Relaxed structures: P63/mmc Ho(0001) on P-3m1 SrZn2P2(0001)

4 cells of Ho(0001) on 3 of SrZn2P2(0001), with [2-1-10] along [1-100]; the film is strained by −2.0% and −2.0% in the plane and +1.7% along its normal. The learned potential PET-MAD placed the film on the substrate, for up to three pairs of terminations. DFT then relaxed up to 6 Å on each side of the interface, with the rest of the substrate held and the rest of the film rigid, and the same atoms of each slab alone.

The interface (Ho20P24Sr12Zn24), relaxed in r2SCAN+rVV10:
80
Lattice="0 7.0461 0 -6.1021 -3.523 0 0 0 53.76" pbc="T T F"
Zn -4.07 -2.347 6.969
Zn -2.036 1.176 6.969
Zn -0.002 4.699 6.969
P -2.037 -1.174 7.316
P -4.071 2.349 7.316
P -0.003 2.349 7.316
Sr -4.07 0.001 9.382
Sr -0.002 0.001 9.382
Sr -2.036 3.524 9.382
P -4.069 -2.349 11.318
P -2.035 1.174 11.318
P -0.001 4.697 11.318
Zn -2.034 -1.174 11.981
Zn -4.068 2.349 11.981
Zn 0 2.349 11.981
Zn -4.068 -2.349 13.824
Zn -2.034 1.174 13.824
Zn 0 4.697 13.824
P -2.034 -1.174 14.491
P -4.068 2.349 14.491
P 0 2.349 14.491
Sr -4.068 0 16.442
Sr 0 0 16.442
Sr -2.034 3.523 16.442
P -4.068 -2.349 18.393
P -2.034 1.174 18.393
P 0 4.697 18.393
Zn -2.034 -1.174 19.06
Zn -4.068 2.349 19.06
Zn 0 2.349 19.06
Zn -4.068 -2.349 20.903
Zn -2.034 1.174 20.903
Zn 0 4.697 20.903
P -2.034 -1.174 21.57
P -4.068 2.349 21.57
P 0 2.349 21.57
Sr -4.068 0 23.521
Sr 0 0 23.521
Sr -2.034 3.523 23.521
P -4.068 -2.349 25.473
P -2.034 1.174 25.473
P 0 4.697 25.473
Zn -2.034 -1.174 26.14
Zn -4.068 2.349 26.14
Zn 0 2.349 26.14
Zn -4.068 -2.349 27.982
Zn -2.034 1.174 27.982
Zn 0 4.697 27.982
P -6.089 -1.182 28.648
P -2.047 -1.182 28.648
P -4.068 2.364 28.648
Sr -4.069 0.089 30.59
Sr -1.956 3.478 30.59
Sr -0.078 7 30.59
P -4.069 -2.35 32.169
P -2.036 1.173 32.886
P -0.002 4.696 32.882
Zn -5.862 -1.315 33.198
Zn -4.069 2.627 33.2
Zn -2.277 5.731 33.199
Ho -0.702 -0.375 35.198
Ho -4.043 0.792 35.197
Ho -1.364 3.102 35.194
Ho -4.071 -2.35 35.334
Ho -5.199 -0.634 38.118
Ho -2.039 1.178 38.057
Ho -4.994 2.873 38.123
Ho -2.032 4.821 38.119
Ho -4.081 -2.352 40.897
Ho -1.03 -0.591 40.897
Ho -4.081 1.171 40.897
Ho -1.03 2.932 40.897
Ho -5.093 -0.591 43.82
Ho -2.042 1.17 43.82
Ho -5.093 2.932 43.82
Ho -2.042 4.694 43.82
Ho -4.078 1.158 46.623
Ho -1.026 2.919 46.623
Ho -4.078 4.681 46.623
Ho -1.026 6.442 46.623

The strained slab of P63/mmc Ho(0001) alone (Ho20), relaxed in r2SCAN+rVV10:
20
Lattice="0 7.0461 0 -6.1021 -3.523 0 0 0 25.6" pbc="T T F"
Ho -4.088 1.161 7.246
Ho -1.036 2.922 7.241
Ho -4.088 4.684 7.241
Ho -1.036 6.446 7.239
Ho -5.099 -0.589 9.992
Ho -2.048 1.173 9.991
Ho -5.099 2.934 9.991
Ho -2.048 4.696 9.99
Ho -4.081 -2.346 12.806
Ho -1.03 -0.584 12.806
Ho -4.081 1.177 12.806
Ho -1.03 2.939 12.806
Ho -5.094 -0.585 15.729
Ho -2.043 1.177 15.729
Ho -5.094 2.938 15.729
Ho -2.043 4.7 15.729
Ho -4.078 1.164 18.532
Ho -1.027 2.926 18.532
Ho -4.078 4.687 18.532
Ho -1.027 6.449 18.532
